Relaxed structures: P63/mmc BaAgSb(10-10) on Fm-3m CaO(100)

1 cell of BaAgSb(10-10) on 4 of CaO(100), with [1-210] along [001]; the film is strained by +4.1% and −1.1% in the plane and −0.5% along its normal. The learned potential PET-MAD placed the film on the substrate, for up to three pairs of terminations. DFT then relaxed up to 6 Å on each side of the interface, with the rest of the substrate held and the rest of the film rigid, and the same atoms of each slab alone.

The interface (12 Ag, 12 Ba, 32 Ca, 32 O and 12 Sb atoms), relaxed in r2SCAN+rVV10:
100
Lattice="3.3892 3.3892 0 -6.7783 6.7783 0 0 0 60.48" pbc="T T F"
O -0.001 3.386 7.82
Ca -1.694 5.081 7.789
Ca 1.696 5.081 7.789
O -3.39 6.775 7.82
O -0.001 6.775 7.82
Ca -5.083 8.47 7.789
Ca -1.694 8.47 7.789
O -3.39 10.165 7.82
O 1.694 1.694 10.164
Ca -3.388 3.388 10.155
Ca 0.001 3.388 10.155
O -1.695 5.084 10.164
O 1.694 5.084 10.164
Ca -6.778 6.777 10.155
Ca -3.389 6.777 10.155
O -1.695 8.473 10.164
O 0 0 12.546
Ca -1.695 1.695 12.546
Ca 1.695 1.695 12.546
O -3.389 3.389 12.546
O 0 3.389 12.546
Ca -5.084 5.084 12.546
Ca -1.695 5.084 12.546
O -3.389 6.778 12.546
Ca 0 0 14.943
O -1.695 1.695 14.943
O 1.695 1.695 14.943
Ca -3.389 3.389 14.943
Ca 0 3.389 14.943
O -5.084 5.084 14.943
O -1.695 5.084 14.943
Ca -3.389 6.778 14.943
O 0 0 17.339
Ca -1.695 1.695 17.339
Ca 1.695 1.695 17.339
O -3.389 3.389 17.339
O 0 3.389 17.339
Ca -5.084 5.084 17.339
Ca -1.695 5.084 17.339
O -3.389 6.778 17.339
Ca 0 0 19.736
O -1.695 1.695 19.736
O 1.695 1.695 19.736
Ca -3.389 3.389 19.736
Ca 0 3.389 19.736
O -5.084 5.084 19.736
O -1.695 5.084 19.736
Ca -3.389 6.778 19.736
Ca -1.695 1.695 22.117
O -3.392 3.392 22.136
O 0 3.39 22.127
Ca -5.084 5.085 22.126
Ca -1.7 5.089 22.127
O -6.776 6.777 22.135
O -3.389 6.779 22.139
Ca -5.079 8.469 22.126
O 1.679 1.711 24.426
O -1.681 5.071 24.428
Ca -0.027 0.028 24.484
O -1.695 1.696 24.475
Ca -3.363 3.364 24.485
Ca 0 3.39 24.488
O -5.084 5.085 24.484
Ca -3.39 6.78 24.557
Ag -5.093 5.096 26.777
Sb -3.409 6.8 28.014
Ba -3.443 3.447 29.42
Ba -6.76 6.763 29.415
Sb -0.017 3.41 30.626
Ag -3.408 6.801 30.768
Ag -1.713 1.716 32.106
Sb -5.104 5.107 32.147
Ba 1.675 1.717 33.516
Ba -1.714 5.106 33.516
Sb -1.714 1.717 34.907
Ag -5.103 5.106 34.907
Ag -0.019 3.412 36.298
Sb -3.408 6.801 36.298
Ba -0.019 0.022 37.689
Ba -3.408 3.412 37.689
Sb -0.019 3.412 39.08
Ag -3.408 6.801 39.08
Ag -1.714 1.717 40.471
Sb -5.103 5.106 40.471
Ba 1.675 1.717 41.861
Ba -1.714 5.106 41.861
Sb -1.714 1.717 43.252
Ag -5.103 5.106 43.252
Ag -0.019 3.412 44.643
Sb -3.408 6.801 44.643
Ba -0.019 0.022 46.034
Ba -3.408 3.412 46.034
Sb -0.016 3.411 47.418
Ag -3.406 6.8 47.419
Ag -1.715 1.719 48.804
Sb -5.101 5.107 48.917
Ba 1.664 1.727 50.114
Ba -1.704 5.091 50.112
Sb -1.703 1.71 51.576
Ag -0.02 3.417 52.659

The strained slab of P63/mmc BaAgSb(10-10) alone (12 Ag, 12 Ba and 12 Sb atoms), relaxed in r2SCAN+rVV10:
36
Lattice="3.3892 3.3892 0 -6.7783 6.7783 0 0 0 40.32" pbc="T T F"
Ag -5.11 5.114 7.323
Sb -3.412 6.805 8.375
Ba -0.009 0.011 9.802
Ba -3.432 3.435 9.802
Sb -0.025 3.417 11.029
Ag -3.414 6.808 11.133
Ag -1.72 1.723 12.498
Sb -5.109 5.114 12.522
Ba 1.668 1.724 13.9
Ba -1.721 5.113 13.9
Sb -1.721 1.724 15.291
Ag -5.11 5.113 15.291
Ag -0.026 3.419 16.682
Sb -3.415 6.808 16.682
Ba -0.026 0.03 18.073
Ba -3.415 3.419 18.073
Sb -0.026 3.419 19.464
Ag -3.415 6.808 19.464
Ag -1.721 1.724 20.854
Sb -5.11 5.113 20.854
Ba 1.668 1.724 22.245
Ba -1.721 5.113 22.245
Sb -1.721 1.724 23.636
Ag -5.11 5.113 23.636
Ag -0.026 3.419 25.027
Sb -3.415 6.808 25.027
Ba -0.026 0.03 26.418
Ba -3.415 3.419 26.418
Sb -0.023 3.418 27.802
Ag -3.413 6.807 27.803
Ag -1.722 1.726 29.188
Sb -5.107 5.114 29.301
Ba 1.657 1.734 30.498
Ba -1.712 5.099 30.495
Sb -1.71 1.717 31.96
Ag -0.027 3.424 33.042
